Relaxed surfaces of YCaGaGeO6 (Pm)

Miller indices refer to the conventional cell with roughly a = 5.3 Å, b = 7.5 Å, c = 5.4 Å, beta = 90.1°. A slab's termination, or an adsorbate's site, needn't be the most stable one. Unless it was free, the lattice is the bulk crystal's, which may come from another functional.

A (121) slab (8 Ca, 8 Ga, 8 Ge, 48 O and 8 Y atoms), relaxed in r2SCAN with the first 32 atoms held:
80
Lattice="7.5653 0 0 -0.2159 10.6462 0 0 0 25.604" pbc="T T F"
O 3.785 2.689 10.931
Y 7.294 0.127 11.332
Ca 3.638 0.166 11.293
Ge 5.6 2.672 11.445
O 3.557 7.537 11.443
Ge 1.709 7.997 11.447
O -0.105 8.512 11.436
Ga 1.86 2.637 11.483
Ga 5.535 7.958 11.482
Ca 3.874 5.22 11.559
Y 0.081 5.101 11.677
O 7.448 2.671 11.905
O 5.365 1.134 12.515
O 2.014 4.247 12.521
O 5.944 6.344 12.577
O 2.138 9.459 12.631
O 5.166 3.778 12.984
O 1.475 6.909 12.973
O 2.269 1.524 13.085
O 5.255 8.995 13.09
O -0.105 10.643 13.592
Y 3.404 8.081 13.993
Ca 7.312 8.12 13.954
O 7.448 4.845 14.105
Ga 1.86 5.266 14.143
Ge 5.6 5.305 14.108
O 3.785 5.819 14.097
Ge 1.709 10.626 14.107
Ga 5.535 10.591 14.145
Ca 0.2 2.528 14.22
Y 3.972 2.409 14.338
O 3.557 10.625 14.567
O 1.751 1.696 7.799
O 5.161 8.994 7.827
O 5.299 3.636 7.852
O 1.899 6.997 7.87
O -0.072 5.28 8.281
Ca 7.403 2.796 8.438
Ca -0.149 7.938 8.628
Y 3.497 2.783 8.677
O 3.94 0.517 8.776
O 7.252 10.285 8.818
Ga 1.786 0.206 8.862
Ga 5.65 5.123 8.877
Ge 1.636 5.539 8.887
Y 3.684 7.784 8.909
Ge 5.379 10.416 8.869
O 3.499 5.332 9.074
O 5.641 6.859 9.711
O 1.499 3.846 9.766
O 2.056 9.115 9.818
O 6.083 1.513 9.933
O 1.24 6.508 10.405
O 1.612 1.023 10.549
O 5.909 4.25 10.539
O 5.193 9.578 10.473
O 5.895 1.537 15.101
O 2.204 3.66 15.127
O 1.477 9.092 15.11
O 6.108 6.74 15.193
O 5.332 4.2 15.648
O 1.471 1.142 15.837
O 5.87 9.431 15.798
O 1.611 6.387 15.88
O 3.815 7.937 16.404
Ge 5.653 7.716 16.648
Ge 1.922 2.816 16.714
Y 7.363 5.275 16.732
Ga 1.756 8.089 16.738
O 3.733 2.211 16.761
Ga 5.776 2.302 16.8
O -0.049 3.062 16.755
Ca 3.644 5.37 16.764
Ca 3.804 10.484 16.982
Y -0.054 10.35 17.092
O 7.375 8.038 17.261
O 5.55 6.244 17.687
O 1.955 4.207 17.778
O 1.913 9.562 17.813
O 6.012 0.82 17.856

A (001) slab (4 Ca, 4 Ga, 4 Ge, 24 O and 4 Y atoms), relaxed in r2SCAN with the first 16 atoms held:
40
Lattice="5.2758 0 0 0 7.4845 0 0 0 25.6122" pbc="T T F"
Y 0.06 0 11.089
O 2.243 3.742 11.27
Ga 2.648 1.872 11.449
Ga 2.648 5.612 11.449
O 3.125 0 11.523
Ca 5.241 3.742 11.652
O 1.001 1.516 12.534
O 1.001 5.968 12.534
O 3.739 2.229 13.078
O 3.739 5.256 13.078
Ca 2.574 0 13.855
O 0.519 3.742 13.991
Ge 0.006 1.87 14.096
Ge 0.006 5.615 14.096
O 4.834 0 14.26
Y 2.733 3.742 14.475
O 3.736 2.105 7.69
O 3.736 5.379 7.69
Ca 2.731 0 8.217
O 0.502 3.742 8.498
O 4.936 0 8.737
Ge 5.135 1.952 8.752
Ge 5.135 5.533 8.752
Y 2.68 3.742 8.951
O 1.503 1.59 9.512
O 1.503 5.894 9.512
O 4.233 2.177 10.297
O 4.233 5.307 10.297
O 1.563 1.623 15.063
O 1.563 5.862 15.063
O 4.21 2.199 15.61
O 4.21 5.286 15.61
Y 5.209 0 16.682
Ga 2.373 1.796 16.808
O 2.475 3.742 16.834
Ga 2.373 5.689 16.808
O 3.055 0 16.985
Ca 5.233 3.742 17.175
O 0.806 1.679 17.748
O 0.806 5.806 17.748

A (021) slab (8 Ca, 8 Ga, 8 Ge, 48 O and 8 Y atoms), relaxed in r2SCAN with the first 30 atoms held:
80
Lattice="5.2758 0 0 0.0129 13.1866 0 0 0 27.3383" pbc="T T F"
Ga 2.654 5.566 11.409
Ga 2.661 12.158 11.411
O 4.834 2.348 11.465
Y 2.74 9.119 11.587
O 1.001 0.067 11.734
O 3.745 7.11 12.041
O 1.008 6.257 12.318
O 3.739 0.11 12.63
Y 0.067 4.207 12.746
O 2.256 10.949 12.849
Ge 0.006 1.152 12.912
Ge 0.012 7.744 12.914
O 3.131 4.564 12.993
Ca 5.253 11.263 13.066
O 1.494 2.254 13.282
O 4.234 9.207 13.526
O 1.5 8.482 13.812
O 4.227 2.245 14.061
Ca 2.581 6.484 14.317
O 0.519 0.003 14.394
Ga 2.654 3.44 14.492
O 4.841 6.818 14.546
Ga 2.661 10.035 14.49
Y 2.733 0.401 14.668
O 1.008 4.536 14.815
O 3.752 11.579 15.122
O 1.014 10.726 15.399
O 3.745 4.58 15.711
Y 0.073 8.676 15.827
O 2.249 2.232 15.93
O 3.394 6.54 7.547
O 1.751 12.995 7.73
Ca 2.54 10.967 8.104
O 0.525 4.427 8.374
Ga 2.559 1.181 8.521
Y 2.674 4.726 8.477
Ga 2.587 7.779 8.538
O 4.803 11.086 8.452
O 1.15 8.909 8.559
O 3.644 2.665 8.769
O 0.985 1.827 9.346
O 3.825 8.761 9.552
Y 0.16 12.882 9.595
Ge 0.037 3.346 9.724
Ge 0.013 9.905 9.746
Ca 5.182 6.731 9.816
O 2.143 6.506 9.856
O 3.263 0.161 9.982
O 1.549 11.016 10.193
O 4.143 4.726 10.413
O 1.455 4.038 10.853
O 4.23 10.909 11.05
Ca 2.59 2.079 11.268
O 0.542 8.711 11.3
Ge 0.013 5.635 15.933
Ge 5.278 12.249 15.93
Ca 5.261 2.506 16.016
O 3.182 9.059 16.211
O 1.498 6.696 16.353
O 4.205 0.493 16.577
O 1.401 12.971 16.926
O 4.309 6.685 17.215
O 0.544 4.388 17.436
Ca 2.541 11.103 17.39
Y 2.671 5.021 17.63
O 4.768 11.226 17.569
Ga 2.619 1.355 17.678
Ga 2.766 7.969 17.766
O 1.169 9.113 17.954
O 3.574 2.996 18.235
O 0.849 1.989 18.697
Ge 5.168 3.458 18.874
Ge 5.244 10.049 18.866
Y 5.205 13.115 18.886
O 3.098 0.163 19.006
O 2.277 6.656 18.994
O 3.96 8.898 19.083
Ca 0.036 6.769 19.36
O 0.566 11.228 19.945
O 5.046 4.659 20.055

A (100) slab (4 Ca, 4 Ga, 4 Ge, 24 O and 4 Y atoms), relaxed in r2SCAN with the first 16 atoms held:
40
Lattice="5.4284 0 0 0 7.4845 0 0 0 25.3661" pbc="T T F"
O 5.293 3.742 10.946
Ca 2.45 0 11.275
Ga 0.044 1.872 11.351
Y 3.071 3.742 11.433
Ga 0.044 5.612 11.351
O 0.119 0 11.828
O 1.675 2.229 12.44
O 1.675 5.256 12.44
O 4.245 2.196 12.926
O 4.245 5.288 12.926
O 2.858 0 13.534
Ca 0.25 3.742 13.944
Y 5.116 0 14.04
Ge 2.695 1.87 13.982
Ge 2.695 5.615 13.982
O 2.59 3.742 14.496
O 4.241 2.001 7.701
O 4.241 5.484 7.701
O 2.788 0 8.262
Y 5.074 0 8.553
Ca 0.049 3.742 8.633
Ge 2.83 1.842 8.777
Ge 2.83 5.642 8.777
O 2.538 3.742 9.057
O 1.123 1.597 9.454
O 1.123 5.887 9.454
O 3.815 1.552 10.271
O 3.815 5.932 10.271
O 1.075 1.605 14.844
O 1.075 5.879 14.844
O 3.833 1.569 15.402
O 3.833 5.916 15.402
Ga 0.561 1.813 16.649
O 5.36 3.742 16.574
Ga 0.561 5.672 16.649
Y 3.137 3.742 16.687
O 0.016 0 17.014
Ca 3.116 0 17.031
O 2.111 2.035 17.567
O 2.111 5.449 17.567

A (12-1) slab (8 Ca, 8 Ga, 8 Ge, 48 O and 8 Y atoms), relaxed in r2SCAN with the first 32 atoms held:
80
Lattice="7.5743 0 0 0.2156 10.6398 0 0 0 25.6185" pbc="T T F"
O 3.805 2.621 10.932
Y 0.21 0.073 11.324
Ca 3.829 0.084 11.313
Ga 1.876 2.62 11.434
O 3.77 7.481 11.438
Ga 5.771 7.941 11.436
O 7.7 8.444 11.44
Ge 5.61 2.592 11.465
Ca 3.549 5.167 11.548
Ge 1.931 7.91 11.464
Y 7.388 5.076 11.638
O 7.449 2.613 11.895
O 5.416 4.216 12.488
O 1.505 6.38 12.481
O 2.092 0.981 12.601
O 5.36 9.374 12.649
O 5.185 1.559 12.985
O 2.261 3.73 12.97
O 5.987 6.758 13.062
O 2.214 8.913 13.105
O 7.7 10.573 13.592
Y 4.104 8.026 13.984
Ca 7.724 8.036 13.973
O 7.449 4.793 14.097
Ge 5.61 5.223 14.123
Ga 1.876 5.254 14.096
O 3.805 5.756 14.1
Ge 1.931 10.544 14.125
Ga 5.771 10.572 14.094
Ca 7.229 2.479 14.208
Y 3.493 2.389 14.297
O 3.77 10.566 14.555
O 5.776 1.587 7.822
O 5.541 6.932 7.801
O 2.288 8.897 7.809
O 2.159 3.56 7.887
O 0.179 5.262 8.259
Ca 0.106 2.683 8.498
Ca 7.622 7.91 8.534
Y 3.999 2.727 8.685
O 3.731 0.481 8.836
Ga 5.906 5.486 8.841
O 7.6 10.231 8.81
Ga 2.123 10.386 8.841
Ge 5.633 0.144 8.886
Ge 1.867 5.054 8.896
Y 3.79 7.727 8.862
O 3.724 5.269 9.06
O 1.764 6.829 9.734
O 5.383 9.146 9.717
O 5.955 3.72 9.774
O 1.452 1.399 9.899
O 6.168 6.418 10.428
O 5.878 1.001 10.522
O 1.518 4.219 10.458
O 2.276 9.471 10.524
O 1.514 1.499 15.074
O 5.223 3.695 15.062
O 5.975 8.975 15.139
O 1.377 6.647 15.2
O 1.56 9.477 15.693
O 5.954 1.098 15.773
O 2.143 3.994 15.786
O 5.868 6.371 15.893
O 3.797 7.925 16.417
O 3.619 2.12 16.729
Ge 1.741 2.334 16.705
Ga 1.823 7.645 16.681
Ge 5.72 8.073 16.688
Ga 5.543 2.787 16.751
O 7.629 2.974 16.838
Y 0.108 5.225 16.821
Ca 3.811 5.33 16.838
Ca 3.647 10.429 16.924
Y 7.506 10.377 16.986
O 7.52 8.035 17.2
O 1.471 0.877 17.735
O 5.608 4.292 17.744
O 1.879 6.153 17.776
O 5.535 9.502 17.76

A (111) slab (8 Ca, 8 Ga, 8 Ge, 48 O and 8 Y atoms), relaxed in r2SCAN with the first 30 atoms held:
80
Lattice="7.5653 0 0 3.6747 8.3874 0 0 0 28.6628" pbc="T T F"
O 7.448 2.675 12.016
O 2.014 4.365 12.1
Ca 3.638 0.105 12.23
Y 7.294 0.081 12.279
O 5.166 4.068 12.688
O 5.365 1.411 13.082
O 3.785 6.356 13.095
Ga 9.425 5.846 13.315
Ge 5.6 5.872 13.27
O 7.448 5.434 13.412
O 2.269 1.961 13.499
O 6.029 7.634 13.929
Ca 7.765 3.274 14.257
Y 3.972 3.199 14.406
O 7.676 0.675 14.464
O 9.146 7.339 14.511
O 2.269 4.663 14.865
Ge 1.925 0.821 14.958
Ga 5.751 0.8 15.005
O 5.365 5.324 15.061
O 3.773 0.966 15.394
O 5.904 2.656 15.478
Ca 3.638 6.784 15.608
Y 7.294 6.76 15.657
O 1.492 2.359 16.066
O 7.676 4.648 16.473
O 5.365 8.09 16.46
Ge 1.925 4.163 16.648
Ga 5.751 4.138 16.693
O 3.773 3.726 16.79
O 2.642 5.1 7.181
O 7.411 3.942 7.53
Y 3.675 6.976 7.656
O 4.863 2.695 7.862
Ge 8.939 4.523 8.175
O 9.569 8.193 8.19
O 1.447 0.275 8.262
Ga 5.729 4.187 8.307
O 5.321 5.914 8.627
Ca 7.222 1.742 8.758
Y 3.341 1.615 8.854
O 1.731 3.145 9.263
O 8.667 5.781 9.405
O 7.388 8.063 9.845
Ga 5.505 7.547 9.855
Ge 9.18 7.583 9.865
O 3.49 7.098 10.013
O 6.025 3.7 10.154
O 6.008 0.978 10.559
Ca 3.888 4.998 10.898
O 3.767 2.435 11.018
O 1.544 0.715 11.079
Y 7.599 4.94 11.169
O 5.889 6.381 11.454
Ge 5.593 2.514 11.576
Ga 1.885 2.485 11.709
O 9.026 7.033 11.685
O 6.04 0.265 16.85
O 9.987 5.89 17.249
Ca 4.16 1.523 17.613
Y 7.781 1.561 17.737
O 5.573 5.682 17.819
O 7.726 7.349 17.987
O 6.013 2.905 18.241
Ge 9.533 7.306 18.27
O 9.021 3.636 18.397
Ga 5.75 7.553 18.476
O 3.67 7.887 18.593
O 2.269 1.008 18.671
Ca 7.519 5.239 19.374
Y 4.059 5.297 19.39
Ga 2.066 2.474 19.777
O 9.615 6.388 19.863
Ge 5.607 2.666 20.031
O 3.747 3.117 20.02
O 5.509 0.948 20.074
O 5.383 6.876 20.193
O 7.991 2.061 20.397
O 5.939 4.231 20.647
Ca 11.117 8.309 20.799

A (011) slab (6 Ca, 6 Ga, 6 Ge, 36 O and 6 Y atoms), relaxed in r2SCAN with the first 26 atoms held:
60
Lattice="5.2758 0 0 0.0065 9.2458 0 0 0 28.6818" pbc="T T F"
Y 0.067 9.058 11.892
O 0.519 4.546 12.044
O 3.125 0.067 12.243
O 1.001 1.888 12.172
O 3.739 2.785 12.194
Y 2.733 4.83 12.436
O 4.227 6.771 12.478
Ge 0.006 3.092 13.229
Ga 2.654 7.754 13.283
O 1.008 8.68 13.952
Ca 2.574 1.437 14.131
O 2.249 6.136 14.236
O 1.494 3.489 14.322
O 4.227 4.267 14.294
O 4.834 1.675 14.459
Ca 5.247 6.36 14.545
O 3.745 8.422 14.811
Ge 0.006 0.065 15.425
Ga 2.654 4.727 15.479
O 1.494 0.98 16.141
Y 0.067 3 16.286
O 0.526 7.733 16.439
O 3.131 3.254 16.638
O 1.008 5.076 16.566
O 3.745 5.972 16.588
Y 2.74 8.017 16.831
O 0.578 1.076 7.66
O 3.541 3.561 7.903
Y 2.644 1.513 8.047
O 3.643 8.784 8.012
Ge 5.124 0.035 8.883
Ga 2.576 4.455 9.103
O 1.131 5.531 9.501
Ca 2.624 7.497 9.688
O 2.029 2.849 9.892
O 1.454 0.203 9.968
O 4.196 1.174 9.992
Ca 5.113 3.251 10.019
O 4.884 7.718 10.052
O 3.782 5.248 10.377
Ge 0.066 6.138 10.996
Ga 2.593 1.522 11.114
O 1.532 7.019 11.742
O 4.246 0.74 16.903
Ge 5.263 6.331 17.588
Ga 2.702 1.681 17.731
O 1.095 2.664 18.405
Ca 2.514 4.668 18.542
O 1.481 6.632 18.639
O 4.236 7.467 18.616
O 2.289 0.073 18.691
O 4.725 4.891 18.768
Ca 5.191 0.262 19.049
O 3.843 2.318 19.344
Ge 5.214 3.369 19.599
Ga 2.291 7.862 19.942
Y 5.114 6.349 20.686
O 0.707 8.299 20.778
O 0.629 4.132 20.952
O 3.074 6.61 20.978

A (11-1) slab (8 Ca, 8 Ga, 8 Ge, 48 O and 8 Y atoms), relaxed in r2SCAN with the first 32 atoms held:
80
Lattice="7.5743 0 0 -3.6793 8.3854 0 0 0 28.6857" pbc="T T F"
O 5.987 1.927 11.843
O 3.77 6.012 12.05
O 1.736 7.72 12.104
Ca 0.15 3.428 12.301
Y 4.104 3.422 12.314
O -1.418 7.412 12.715
O 3.805 1.306 13.144
O -1.587 4.688 13.237
Ga 1.876 0.829 13.3
Ge 5.61 0.808 13.336
O -0.125 0.392 13.447
O 1.505 5.358 13.418
O 1.465 2.572 13.995
Ca 3.549 6.618 14.286
Y -0.187 6.561 14.4
O 3.805 4.008 14.509
O 5.893 2.28 14.574
O 1.505 8.064 14.786
Ga 1.876 4.167 14.986
Ge 5.61 4.15 15.024
O 2.092 0.223 15.217
O -0.125 4.307 15.425
O -2.159 6.015 15.479
Y 0.21 1.717 15.689
Ca 3.829 1.723 15.676
O 2.261 5.707 16.09
O 3.805 7.987 16.519
O 2.092 2.983 16.612
Ge -1.964 7.488 16.711
Ga 1.876 7.509 16.675
O 5.185 3.653 16.793
O -0.125 7.073 16.822
O 3.798 6.882 7.614
O 1.789 0.582 7.794
Y 3.721 1.537 7.767
O -1.322 5.823 7.83
O 5.309 2.912 8.109
O 0.687 7.82 8.068
Ge -2.133 7.326 8.191
O 2.232 3.535 8.404
Ga 2.416 7.664 8.508
Ca 4.17 4.791 8.713
Y 0.452 5.172 8.875
O 6.527 0.729 9.485
Ga 5.977 2.511 9.804
O 2.309 6.249 9.809
O 0.163 3.188 9.864
O 3.58 1.914 9.961
Ge 1.913 2.677 10.003
O -2.149 7.179 10.015
O 5.335 4.246 10.591
Ca -0.149 8.285 10.95
O 0.116 5.776 11.05
O 2.243 4.002 11.236
Y 3.804 8.251 11.215
O 1.479 1.431 11.352
Ga -1.815 5.825 11.612
Ge 1.932 5.865 11.664
O 5.066 0.793 17.395
Ca -0.439 4.848 17.668
Y 3.597 4.884 17.715
O 1.914 0.616 17.839
O -0.163 2.371 18.008
O -2.257 6.313 18.097
Ge 1.724 2.493 18.415
Ga 5.484 2.313 18.473
O 3.595 2.784 18.614
O 1.526 4.356 18.731
O 2.52 6.812 18.768
Y 3.45 0.18 19.385
Ca -0.067 0.315 19.606
O 5.449 4.241 19.694
Ge 1.722 5.704 19.915
Ga -1.844 5.987 20.01
O 0.089 6.329 19.964
O 5.256 1.315 20.098
O 1.817 1.853 20.093
O -2.087 7.613 20.619
Ca 3.745 3.161 20.862
O 2.741 5.159 21.155
